Relaxed point defects in ZnAu2O4 (I41/amd)

Each is one defect in a periodic cell, named by the atoms that it adds and removes. Nearby atoms may have rearranged, and its site needn't be the most stable one. Unless it was free, the lattice is the bulk crystal's, which may come from another functional.

Zn in place of one O atom (Au20O39Zn11, charge -4), loosely relaxed in r2SCAN:
70
Lattice="8.7718 2.9239 -5.7966 -2.9239 8.7718 -5.7966 8.7718 2.9239 5.7966" pbc="T T T"
Zn 5.838 10.422 -10.02
O 5.856 8.723 -9.061
O 8.726 11.805 -8.433
Zn 2.885 10.291 -7.325
Zn 8.829 10.324 -7.302
O 7.136 4.391 -6.169
O 4.472 10.231 -6.187
O 7.164 10.2 -6.236
O 1.399 10.15 -6.076
O 10.345 10.227 -6.041
Au 5.797 8.779 -5.861
Au 5.791 5.846 -5.789
O 10.409 7.269 -5.744
Au 0.004 8.747 -5.742
Au 5.841 11.623 -5.715
Au 11.68 11.686 -5.659
O 7.121 7.312 -5.526
O 4.455 7.33 -5.449
O 10.341 13.13 -5.382
O 1.314 7.315 -5.292
O 13.016 13.147 -5.345
Zn 8.828 7.353 -4.769
Zn 2.93 7.347 -4.247
O 8.723 3.393 -3.471
O 14.632 8.966 -3.383
O 2.92 3.026 -3.286
O 8.827 8.63 -3.264
O 2.913 5.728 -3.178
O 8.824 11.388 -3.198
Au 10.11 4.831 -3.147
Au 7.33 4.779 -2.974
O 2.848 8.856 -3.043
Au -1.45 4.428 -2.929
Au 1.466 4.364 -2.904
Au 4.372 4.357 -2.886
Au 7.294 10.107 -2.896
Au 13.194 10.268 -2.909
Au 13.076 4.375 -2.838
Au 10.301 10.093 -2.848
Au 4.312 10.225 -2.811
O 5.777 2.988 -2.686
O 11.775 5.87 -2.719
O 5.732 8.85 -2.565
O 11.848 8.831 -2.577
O 5.67 5.812 -2.526
O 5.819 11.512 -2.525
O 11.703 11.525 -2.475
O 0.037 5.691 -2.44
Zn 8.734 6.84 -2.286
Zn 11.812 7.287 -1.425
Zn 5.677 7.35 -1.378
O 7.493 7.299 -0.68
O 10.014 7.299 -0.678
O 1.652 1.414 -0.517
O 13.248 7.279 -0.199
Au 2.993 2.868 -0.116
O 4.292 7.334 -0.081
Au 2.952 5.849 0.004
Au 8.743 8.808 -0.047
Au 8.768 5.747 0.137
Au 14.61 5.829 0.085
O 4.29 4.373 0.295
O 7.396 10.277 0.42
O 7.436 4.232 0.595
O 10.104 4.225 0.597
Zn 5.772 4.313 1.533
Zn 11.729 4.251 1.6
O 5.778 2.815 2.734
O 8.758 5.968 3.252
Zn 8.736 4.344 4.319

Zn in place of one O atom (Au20O39Zn11, charge +1, atomic moments summing to 0.9 μB), loosely relaxed in r2SCAN:
70
Lattice="8.7718 2.9239 -5.7966 -2.9239 8.7718 -5.7966 8.7718 2.9239 5.7966" pbc="T T T"
Zn 5.86 10.27 -10.059
O 5.896 8.675 -8.905
Au 7.329 7.302 -8.537
O 8.796 11.804 -8.53
O 8.775 8.451 -7.651
Zn 2.884 10.277 -7.358
Zn 8.791 10.435 -7.254
O 1.3 10.166 -6.212
O 4.486 10.256 -6.233
O 7.175 4.371 -6.068
O 7.151 10.191 -6.12
O 10.361 10.174 -6.031
Au 0.009 8.696 -5.763
Au 5.739 8.77 -5.786
Au 5.832 11.67 -5.762
Au 5.826 5.838 -5.741
Au 11.689 11.668 -5.715
Zn 8.776 7.986 -5.58
O 4.443 7.271 -5.461
O 1.309 7.207 -5.42
O 10.363 13.126 -5.408
O 13.029 13.123 -5.394
O 7.037 7.346 -5.221
O 10.492 7.276 -5.226
Zn 2.892 7.271 -4.271
O 8.789 8.721 -3.476
O 14.688 9.031 -3.462
O 2.855 3.133 -3.411
O 8.788 11.423 -3.261
O 8.775 3.117 -3.198
O 2.919 8.898 -3.206
O 2.864 5.728 -3.078
Au 4.358 4.377 -2.93
Au 7.386 4.52 -2.904
Au 10.123 4.574 -2.942
Au 7.328 10.103 -2.944
Au 10.257 10.108 -2.942
Au 4.394 10.203 -2.877
Au 13.194 10.247 -2.921
O 5.781 3.007 -2.752
Au 1.442 4.353 -2.729
O 11.738 5.766 -2.666
Zn 8.774 6.837 -2.691
O 11.782 8.845 -2.678
O 5.783 5.713 -2.581
O 5.825 8.831 -2.635
O 11.656 11.45 -2.467
O 5.92 11.456 -2.505
Zn 5.689 7.278 -1.494
Zn 11.878 7.291 -1.52
O 7.56 7.24 -0.829
O 10.012 7.255 -0.834
O 1.618 1.403 -0.284
O 13.316 7.285 -0.282
O 4.266 7.311 -0.246
Au 8.792 5.799 -0.051
Au 8.779 8.708 -0.133
Au 2.961 2.866 0.013
Au 2.997 5.809 0.068
Au 14.632 5.816 0.065
O 4.319 4.327 0.312
O 7.485 4.382 0.445
O 7.494 10.132 0.45
O 10.059 4.351 0.492
Zn 5.855 4.34 1.507
Zn 11.712 4.321 1.531
O 5.875 2.802 2.671
Au 4.379 1.465 2.883
O 8.759 5.935 3.394
Zn 8.78 4.268 4.424

Zn in place of one O atom (Au20O39Zn11, charge -1, atomic moments summing to 0.9 μB), loosely relaxed in r2SCAN:
70
Lattice="8.7718 2.9239 -5.7966 -2.9239 8.7718 -5.7966 8.7718 2.9239 5.7966" pbc="T T T"
Zn 5.852 10.403 -10.001
O 5.859 8.69 -9.037
Au 7.3 7.328 -8.699
O 8.791 11.807 -8.454
Zn 2.865 10.298 -7.317
Zn 8.816 10.336 -7.297
O 7.128 10.203 -6.241
O 4.45 10.258 -6.163
O 7.151 4.381 -6.134
O 1.358 10.164 -6.052
O 10.374 10.199 -6.057
Au 5.753 8.785 -5.881
Au 5.803 5.836 -5.784
O 10.416 7.286 -5.731
Au -0.01 8.727 -5.725
Au 5.832 11.656 -5.732
Au 11.691 11.686 -5.665
O 7.092 7.338 -5.589
O 4.453 7.299 -5.467
O 10.359 13.136 -5.376
O 13.03 13.146 -5.353
O 1.278 7.268 -5.293
Zn 8.79 7.649 -4.942
Zn 2.922 7.319 -4.258
O 8.759 3.336 -3.351
O 14.616 8.961 -3.353
O 2.885 3.053 -3.276
O 8.765 8.669 -3.267
O 8.766 11.407 -3.24
O 2.876 5.725 -3.146
O 2.9 8.868 -3.077
Au 10.159 4.762 -3.031
Au 1.434 4.369 -2.882
Au 4.352 4.364 -2.883
Au 7.337 4.714 -2.939
Au 7.291 10.113 -2.893
Au 13.178 10.264 -2.891
Au 13.134 4.385 -2.841
Au 10.248 10.123 -2.846
Au 4.362 10.212 -2.845
O 5.752 2.985 -2.702
O 11.806 5.855 -2.682
O 5.783 8.829 -2.602
O 5.691 5.789 -2.55
O 11.788 8.87 -2.548
O 5.879 11.495 -2.547
O 11.663 11.505 -2.465
O -0.009 5.663 -2.39
Zn 8.734 6.792 -2.394
Zn 5.675 7.32 -1.4
Zn 11.847 7.299 -1.422
O 7.523 7.283 -0.71
O 10.014 7.289 -0.692
O 1.641 1.418 -0.447
O 13.268 7.279 -0.166
Au 2.97 2.864 -0.069
O 4.292 7.323 -0.096
Au 2.98 5.831 -0.01
Au 8.752 8.761 -0.045
Au 8.777 5.781 0.096
Au 14.626 5.827 0.105
O 4.293 4.338 0.289
O 7.418 10.207 0.413
O 10.087 4.291 0.545
O 7.484 4.311 0.612
Zn 5.788 4.319 1.526
Zn 11.72 4.302 1.573
O 5.848 2.812 2.73
O 8.734 5.963 3.244
Zn 8.748 4.344 4.338

Au in place of one O atom (Au21O39Zn10, charge +1), loosely relaxed in r2SCAN:
70
Lattice="8.7718 2.9239 -5.7966 -2.9239 8.7718 -5.7966 8.7718 2.9239 5.7966" pbc="T T T"
Zn 5.849 10.228 -10.102
O 5.84 8.617 -9.012
O 8.784 11.78 -8.468
Zn 2.888 10.235 -7.28
Zn 8.787 10.264 -7.27
O 7.147 10.219 -6.172
O 7.171 4.385 -6.094
O 10.396 10.216 -6.129
O 4.457 10.284 -6.124
Au 5.753 8.794 -5.907
Au 5.806 5.837 -5.845
Au -0.004 8.758 -5.764
Au 11.717 11.695 -5.764
O 10.444 7.34 -5.686
O 7.097 7.351 -5.711
Au 5.841 11.692 -5.749
O 4.451 7.298 -5.582
O 1.316 7.296 -5.428
O 10.373 13.135 -5.442
O 13.038 13.159 -5.44
Zn 8.767 7.74 -5.013
Zn 2.939 7.289 -4.347
O 2.928 3.055 -3.26
O 8.769 8.791 -3.314
O 14.617 8.893 -3.251
O 2.93 5.709 -3.204
O 2.928 8.896 -3.245
O 8.778 11.487 -3.204
O 8.777 3.034 -3.128
Au 1.465 4.37 -2.897
Au 4.396 4.37 -2.926
Au 1.462 10.216 -2.898
Au 4.386 10.208 -2.883
Au 7.305 10.171 -2.887
Au 10.238 10.163 -2.881
Au 13.154 10.203 -2.905
Au 7.351 4.37 -2.828
Au 10.197 4.375 -2.829
Au 8.771 6.56 -2.775
O 5.835 2.999 -2.677
O 5.856 5.69 -2.555
O 5.839 8.849 -2.606
O 11.71 8.843 -2.584
O 0 5.677 -2.494
O 11.696 5.69 -2.534
O 5.876 11.504 -2.515
O 11.663 11.506 -2.54
Zn 5.839 7.285 -1.447
Zn 11.736 7.281 -1.421
O 4.273 1.431 -0.284
O 1.603 1.459 -0.308
O 4.317 7.345 -0.265
O 7.455 7.291 -0.316
O 10.098 7.307 -0.322
O 13.269 7.283 -0.239
Au 2.967 2.904 -0.054
Au 3.013 5.862 -0.077
Au 14.623 5.835 0.044
Au 8.767 8.765 0.041
Au 8.787 5.833 0.111
O 4.322 4.365 0.221
O 10.103 4.357 0.43
O 7.436 10.224 0.361
O 7.471 4.377 0.455
Zn 5.815 4.344 1.475
Zn 11.729 4.339 1.504
O 5.85 2.787 2.645
Au 7.31 7.288 2.898
O 8.775 5.959 3.235
Zn 8.772 4.363 4.365

Au in place of one O atom (Au21O39Zn10, charge -1), loosely relaxed in r2SCAN:
70
Lattice="8.7718 2.9239 -5.7966 -2.9239 8.7718 -5.7966 8.7718 2.9239 5.7966" pbc="T T T"
Zn 5.843 10.238 -10.063
O 5.857 8.647 -8.935
Au 10.234 13.14 -8.683
Au 7.315 7.281 -8.542
O 8.815 11.764 -8.476
O 8.79 8.428 -7.639
Zn 2.878 10.248 -7.379
Zn 8.815 10.376 -7.209
O 7.133 4.397 -6.155
O 1.317 10.176 -6.231
O 7.13 10.198 -6.171
O 4.459 10.272 -6.245
O 10.427 10.214 -6.096
Au 5.769 5.845 -5.804
Au 0.006 8.732 -5.79
Au 5.715 8.787 -5.819
Au 5.824 11.68 -5.823
Au 11.732 11.699 -5.756
Zn 8.769 7.822 -5.626
O 4.403 7.298 -5.499
O 10.368 13.128 -5.455
O 1.331 7.266 -5.426
O 13.033 13.174 -5.403
O 10.547 7.337 -5.281
O 6.988 7.351 -5.277
Zn 2.894 7.266 -4.275
O 8.78 8.795 -3.565
O 2.891 3.123 -3.429
O 14.661 8.974 -3.427
O 8.766 3.108 -3.261
O 8.788 11.471 -3.326
O 2.914 8.878 -3.205
O 2.892 5.743 -3.068
Au 8.774 6.664 -3.092
Au 7.337 10.137 -2.983
Au 10.233 10.132 -2.977
Au 4.365 4.376 -2.915
Au 7.346 4.464 -2.884
Au 10.185 4.469 -2.921
Au 4.397 10.183 -2.868
Au 13.165 10.205 -2.92
O 5.775 2.986 -2.748
Au 1.467 4.346 -2.736
O 11.717 8.828 -2.654
O 11.731 5.715 -2.564
O 5.864 8.833 -2.611
O 5.898 11.471 -2.513
O 11.661 11.453 -2.486
O 5.794 5.671 -2.447
Zn 11.666 7.296 -1.47
Zn 5.887 7.3 -1.437
O 13.282 7.28 -0.408
O 1.63 1.44 -0.338
O 7.445 7.29 -0.257
O 10.122 7.302 -0.266
O 4.329 7.364 -0.301
Au 2.993 2.9 -0.007
Au 14.608 5.839 0.009
Au 3.058 5.859 0.024
Au 8.786 5.828 0.062
Au 8.773 8.744 0.074
O 4.354 4.356 0.315
O 10.09 4.342 0.378
O 7.455 4.374 0.366
O 7.449 10.198 0.414
Zn 5.881 4.327 1.503
Zn 11.705 4.346 1.459
O 5.869 2.776 2.65
O 8.778 5.927 3.393
Zn 8.779 4.264 4.414

Au in place of one Zn atom (Au21O40Zn9, charge -1), relaxed in r2SCAN:
70
Lattice="8.7718 2.9239 -5.7966 -2.9239 8.7718 -5.7966 8.7718 2.9239 5.7966" pbc="T T T"
Zn 5.827 10.233 -10.14
O 5.866 8.618 -9.064
O 8.83 11.739 -8.357
Zn 2.927 10.236 -7.249
Zn 8.788 10.191 -7.169
O 7.101 4.397 -6.152
O 1.391 10.154 -6.058
O 7.154 10.221 -6.107
O 10.435 10.212 -6.133
O 4.461 10.305 -6.053
Au 5.73 5.838 -5.895
Au 5.763 8.784 -5.871
Au -0.003 8.754 -5.759
Au 11.735 11.695 -5.806
O 7.063 7.296 -5.742
O 10.477 7.308 -5.702
O 4.407 7.325 -5.599
O 10.359 13.118 -5.482
O 13.032 13.188 -5.491
O 1.31 7.292 -5.425
Au 8.744 7.367 -4.361
Zn 2.923 7.329 -4.347
O 2.914 3.078 -3.256
O 2.92 5.738 -3.234
O 2.959 8.895 -3.199
O 14.631 8.882 -3.241
O 8.755 2.957 -3.106
O 8.794 11.672 -3.091
O 8.785 5.613 -3.006
Au 1.457 4.401 -2.905
Au 4.377 4.393 -2.932
O 8.769 9.016 -2.933
Au 1.468 10.194 -2.881
Au 13.175 10.229 -2.938
Au 4.383 10.273 -2.885
Au 7.299 4.315 -2.837
Au 10.24 4.28 -2.809
Au 7.307 10.349 -2.794
Au 10.256 10.319 -2.819
O 5.782 3.005 -2.636
O 11.683 5.648 -2.551
O -0.009 5.715 -2.556
O 5.859 5.7 -2.589
O 11.691 8.928 -2.58
O 11.775 11.625 -2.649
O 5.791 11.658 -2.58
O 5.867 8.976 -2.544
Zn 5.892 7.325 -1.516
Zn 11.65 7.296 -1.519
O 1.619 1.464 -0.319
O 13.193 7.245 -0.323
O 7.443 7.295 -0.331
O 10.105 7.319 -0.328
O 4.344 7.362 -0.326
Au 3.007 2.9 -0.069
Au 3.034 5.846 -0.085
Au 8.778 2.936 0.037
Au 14.578 5.838 -0.011
Au 8.789 5.853 0.013
Au 8.758 8.759 0.022
O 4.36 4.362 0.205
O 10.125 4.39 0.343
O 7.423 10.224 0.348
O 7.464 4.398 0.36
Zn 5.853 4.366 1.444
Zn 11.715 4.39 1.46
O 5.816 2.795 2.585
Au 7.323 7.295 2.884
O 8.787 5.98 3.24
Zn 8.757 4.425 4.42

One interstitial Zn atom (Au48O96Zn25, charge +2), relaxed in r2SCAN:
169
Lattice="-8.7718 -8.7718 -5.7966 8.7718 -8.7718 -5.7966 5.8479 -5.8479 11.5933" pbc="T T T"
O -0.043 -17.467 -9.026
O 0.02 -14.79 -9.029
Au 1.449 -16.176 -8.776
O 2.927 -14.871 -8.519
Zn 2.924 -13.169 -7.798
Zn -2.942 -13.14 -7.252
O 1.42 -13.153 -6.308
O 4.422 -13.164 -6.309
O -1.287 -13.155 -6.185
Au 0.03 -11.694 -5.853
Au 5.807 -11.7 -5.858
Au 0.033 -17.525 -5.794
Au 0.035 -14.611 -5.844
Au 5.814 -14.617 -5.839
O 1.38 -16.063 -5.51
O 4.477 -16.071 -5.493
O -1.301 -10.274 -5.472
O 7.134 -10.279 -5.467
O -7.188 -10.231 -5.499
O -4.513 -10.23 -5.517
O 1.36 -10.231 -5.506
O 4.471 -10.238 -5.525
O -1.279 -16.043 -5.439
Zn 2.921 -13.149 -5.079
Zn -2.939 -10.274 -4.38
Zn 8.771 -10.271 -4.377
Zn 2.925 -10.041 -4.365
Zn 2.92 -16.255 -4.34
O 2.924 -14.415 -3.46
O 2.923 -11.875 -3.465
O -2.899 -14.479 -3.225
O -2.913 -11.84 -3.226
O 8.767 -11.842 -3.227
O -2.881 -8.704 -3.22
O -2.936 -6.024 -3.242
O 2.922 -5.956 -3.153
O 2.921 -20.353 -3.143
O 2.925 -17.675 -3.085
O 2.927 -8.631 -3.092
Au -4.368 -7.405 -2.98
Au -1.455 -7.331 -2.895
Au 7.306 -7.323 -2.896
Au 4.39 -19.024 -2.842
Au -1.462 -13.154 -2.827
Au 7.316 -13.156 -2.833
Au 1.438 -13.146 -2.798
Au 4.413 -13.144 -2.807
Au 1.46 -7.289 -2.84
Au 4.39 -7.285 -2.842
O -5.844 -8.738 -2.695
O 5.851 -17.685 -2.557
O 5.839 -8.637 -2.553
O -0.018 -5.974 -2.568
O 5.867 -5.969 -2.566
O 0.015 -8.642 -2.544
O 0.006 -14.457 -2.396
O 5.843 -14.457 -2.41
O 0.001 -11.843 -2.395
O 5.854 -11.84 -2.414
Zn -5.83 -10.26 -1.472
Zn -0.016 -16.144 -1.374
Zn 5.851 -16.139 -1.387
Zn 0.001 -10.176 -1.353
Zn 5.867 -10.174 -1.366
Zn 0.019 -4.378 -1.446
O -1.646 -4.385 -0.398
O 1.596 -16.099 -0.285
O 4.249 -16.103 -0.288
O 7.458 -16.074 -0.308
O -4.264 -10.22 -0.303
O -1.601 -10.207 -0.262
O 1.6 -10.221 -0.259
O 4.256 -10.226 -0.283
O 7.466 -10.207 -0.273
O 10.13 -10.215 -0.319
O 1.584 -4.385 -0.294
O 4.259 -4.378 -0.311
Au 2.919 -17.564 0.045
Au 2.924 -14.632 0.006
Au 8.79 -14.607 -0.005
Au -2.929 -11.684 0.021
Au 2.927 -11.694 0.012
Au 8.798 -11.68 0.015
Au -2.942 -8.756 0.016
Au 2.933 -8.76 0.048
Au 2.928 -5.839 0.02
Au 2.92 -2.919 -0.008
O 1.594 -13.162 0.297
O 4.262 -13.162 0.268
O -4.263 -13.144 0.3
O -1.604 -13.148 0.34
O 7.467 -13.138 0.332
O 10.128 -13.144 0.302
O 4.27 -7.297 0.333
O 1.586 -19.024 0.358
O 4.246 -19.028 0.363
O 7.456 -18.996 0.376
O -1.635 -7.268 0.368
O 1.598 -7.301 0.354
Zn 0.004 -13.161 1.446
Zn 5.846 -13.123 1.413
Zn 5.842 -19.004 1.469
Zn 11.707 -13.124 1.451
Zn 0.005 -7.306 1.47
Zn 5.858 -7.301 1.46
O 0.002 -17.409 2.591
O 5.858 -17.375 2.566
O -0.002 -14.748 2.576
O 5.817 -14.696 2.574
O 11.732 -14.709 2.592
O 0.008 -11.56 2.557
O 5.843 -11.548 2.558
O -0.007 -8.902 2.578
O 5.852 -8.886 2.579
O -0.014 -5.712 2.581
Au 7.295 -15.999 2.829
Au 10.25 -16.008 2.833
Au -1.459 -16.08 2.908
Au 1.46 -16.073 2.902
Au 4.378 -16.055 2.896
Au -1.457 -10.242 2.898
Au 1.463 -10.227 2.901
Au 4.386 -10.218 2.899
Au 7.304 -10.225 2.892
Au 10.227 -10.246 2.949
Au 1.465 -4.397 2.892
Au 4.393 -4.397 2.889
O 8.768 -17.311 3.085
O 8.775 -14.674 3.127
O 2.93 -17.397 3.226
O 2.916 -14.732 3.209
O -2.918 -11.58 3.214
O 2.93 -11.556 3.21
O 8.758 -11.567 3.205
O 2.922 -8.896 3.234
O 8.771 -8.896 3.221
O 2.93 -5.725 3.209
O 2.929 -3.072 3.199
Zn 2.929 -13.142 4.343
Zn 8.761 -13.147 4.34
Zn -2.939 -13.158 4.355
Zn 2.937 -7.305 4.357
O 1.317 -13.151 5.433
O 4.514 -13.169 5.492
O 7.183 -13.168 5.492
O 10.349 -13.172 5.49
O 13.021 -13.178 5.505
O -1.335 -13.15 5.461
O 1.337 -7.305 5.467
O 4.514 -7.311 5.506
O 7.173 -7.312 5.534
Au -0.006 -14.615 5.763
Au 5.85 -14.626 5.788
Au 11.679 -14.632 5.786
Au -0.003 -11.689 5.787
Au 5.85 -11.703 5.81
Au 11.686 -11.715 5.831
Au 0.012 -8.767 5.805
Au 5.843 -8.777 5.822
Au 5.841 -5.843 5.819
O 4.517 -10.246 6.121
O 7.179 -10.24 6.131
O 1.327 -10.236 6.154
Zn 2.941 -10.237 7.252
Zn 8.762 -10.234 7.276
O 2.911 -8.618 8.366
Au 4.394 -7.302 8.703
O 5.847 -8.641 9.023
O 5.852 -5.981 9.035

Zn in place of one Au atom (Au47O96Zn25, charge -1), relaxed in r2SCAN:
168
Lattice="-8.7718 -8.7718 -5.7966 8.7718 -8.7718 -5.7966 5.8479 -5.8479 11.5933" pbc="T T T"
O 0 -14.767 -8.996
O 0.003 -17.442 -8.879
Au 1.468 -16.091 -8.64
O 2.931 -14.747 -8.377
Zn -2.907 -13.171 -7.22
Zn 2.91 -13.158 -7.231
O -1.337 -13.169 -6.086
O 1.343 -13.168 -6.089
O 4.528 -13.15 -6.129
Au 0.003 -14.66 -5.791
Au 0.003 -11.716 -5.798
Au 5.855 -11.69 -5.787
Au -5.858 -8.765 -5.776
Au 0.003 -8.783 -5.805
Au 5.847 -8.767 -5.79
O -1.327 -16.101 -5.552
O 1.33 -16.104 -5.551
O 4.529 -16.079 -5.469
O -4.528 -10.228 -5.456
O -1.33 -10.242 -5.484
O 1.337 -10.242 -5.492
O 4.522 -10.231 -5.463
O -7.191 -10.222 -5.439
O 7.182 -10.221 -5.447
Zn 2.864 -16.054 -4.425
Zn 2.92 -10.24 -4.351
Zn -2.915 -10.24 -4.35
Zn 8.762 -10.21 -4.296
O 2.93 -17.665 -3.271
O 2.929 -20.336 -3.216
O -2.926 -14.494 -3.229
O 2.926 -14.493 -3.228
O -2.923 -11.83 -3.227
O 2.923 -11.829 -3.227
O 8.771 -11.828 -3.217
O -2.919 -8.644 -3.224
O 2.921 -8.647 -3.222
O -2.924 -5.983 -3.236
O 2.928 -5.987 -3.232
Au 1.465 -18.994 -2.951
Au 4.384 -18.994 -2.907
Au -1.463 -13.163 -2.908
Au 1.463 -13.162 -2.909
Au 4.386 -13.158 -2.898
Au 7.309 -13.154 -2.887
Au -4.384 -7.318 -2.888
Au -1.461 -7.31 -2.903
Au 1.464 -7.312 -2.901
Au 4.388 -7.322 -2.888
Au 7.307 -7.322 -2.844
O 5.852 -17.669 -2.573
O 0.001 -14.488 -2.578
O 5.848 -14.487 -2.569
O 0 -11.827 -2.586
O 5.846 -11.823 -2.569
O 0 -8.64 -2.573
O 0.001 -5.977 -2.579
O 5.843 -5.98 -2.578
O 5.842 -8.65 -2.524
O -5.838 -8.646 -2.523
Zn 0.011 -16.106 -1.499
Zn -0.002 -10.242 -1.456
Zn -0.007 -4.382 -1.454
Zn 5.852 -16.076 -1.445
Zn -5.912 -10.256 -1.371
Zn 5.908 -10.262 -1.372
O 1.591 -16.095 -0.348
O 4.251 -16.085 -0.332
O 7.435 -16.073 -0.304
O -4.243 -10.241 -0.325
O -1.589 -10.239 -0.325
O 1.589 -10.236 -0.325
O 4.243 -10.237 -0.327
O -1.588 -4.379 -0.321
O 1.584 -4.377 -0.327
O 4.24 -4.374 -0.337
O 7.442 -10.212 -0.247
O 10.099 -10.215 -0.245
Au 2.926 -17.549 -0.005
Au 8.769 -17.532 0.009
Au -2.91 -14.628 -0.009
Au 2.917 -14.626 -0.009
Au 8.769 -14.6 0.002
Au -2.916 -11.703 0.003
Au 2.919 -11.699 0
Au 8.769 -11.655 -0.006
Au -2.92 -8.774 0.001
Au 2.92 -8.77 0.001
Zn 8.772 -8.772 0
Au -2.918 -5.845 0.001
Au 2.917 -5.841 -0.002
Au 2.911 -2.916 0.011
O 1.595 -19.008 0.326
O 4.256 -19.009 0.34
O 7.439 -19 0.336
O -4.239 -13.17 0.338
O -1.583 -13.167 0.329
O 1.588 -13.165 0.322
O 4.244 -13.165 0.333
O 7.429 -13.147 0.293
O 10.108 -13.147 0.29
O -1.588 -7.308 0.327
O 1.59 -7.305 0.327
O 4.244 -7.303 0.326
Zn 5.862 -13.157 1.435
Zn 11.679 -13.144 1.425
Zn 5.913 -7.288 1.372
Zn 5.851 -19.027 1.469
Zn 0.007 -13.162 1.455
Zn 0.002 -7.302 1.457
O 5.839 -8.897 2.524
O -0.002 -17.415 2.572
O 5.85 -17.412 2.566
O 0.004 -14.754 2.585
O 5.845 -14.753 2.569
O 11.694 -14.741 2.567
O -0.001 -11.567 2.581
O 5.841 -11.568 2.582
O 0 -8.903 2.575
O 0.001 -5.716 2.588
Au 7.304 -10.225 2.844
Au 1.464 -16.09 2.907
Au 4.386 -16.087 2.9
Au 7.31 -16.081 2.899
Au 10.234 -16.076 2.898
Au -1.463 -10.232 2.903
Au 1.461 -10.233 2.905
Au 4.385 -10.226 2.889
Au 1.464 -4.38 2.909
Au 4.386 -4.386 2.899
O 8.77 -8.873 3.084
O 2.926 -17.422 3.231
O 8.775 -17.41 3.229
O 2.923 -14.76 3.238
O 8.77 -14.751 3.232
O -2.928 -11.557 3.234
O 2.924 -11.56 3.237
O 8.772 -11.549 3.201
O 2.919 -8.899 3.225
O 2.923 -5.714 3.228
O 2.926 -3.05 3.23
Zn -2.927 -13.151 4.349
Zn 8.769 -13.136 4.329
Zn 2.92 -13.156 4.353
Zn 2.916 -7.304 4.351
O 7.191 -7.321 5.44
O -1.341 -13.151 5.489
O 1.322 -13.155 5.472
O 4.519 -13.163 5.474
O 7.181 -13.163 5.463
O 10.365 -13.154 5.458
O 13.025 -13.156 5.472
O 1.33 -7.301 5.485
O 4.528 -7.316 5.457
Au -0.004 -11.69 5.805
Au 5.853 -11.701 5.79
Au 11.696 -11.696 5.797
Au 5.858 -8.778 5.777
O 1.329 -10.228 6.121
O 4.526 -10.236 6.122
O 7.189 -10.24 6.106
Zn 2.928 -10.235 7.242
Zn 8.776 -10.24 7.245
O 2.925 -8.631 8.356
Au 4.384 -7.301 8.687
Au 7.31 -7.31 8.696
O 5.844 -8.637 9.009
O 5.851 -5.976 9.023
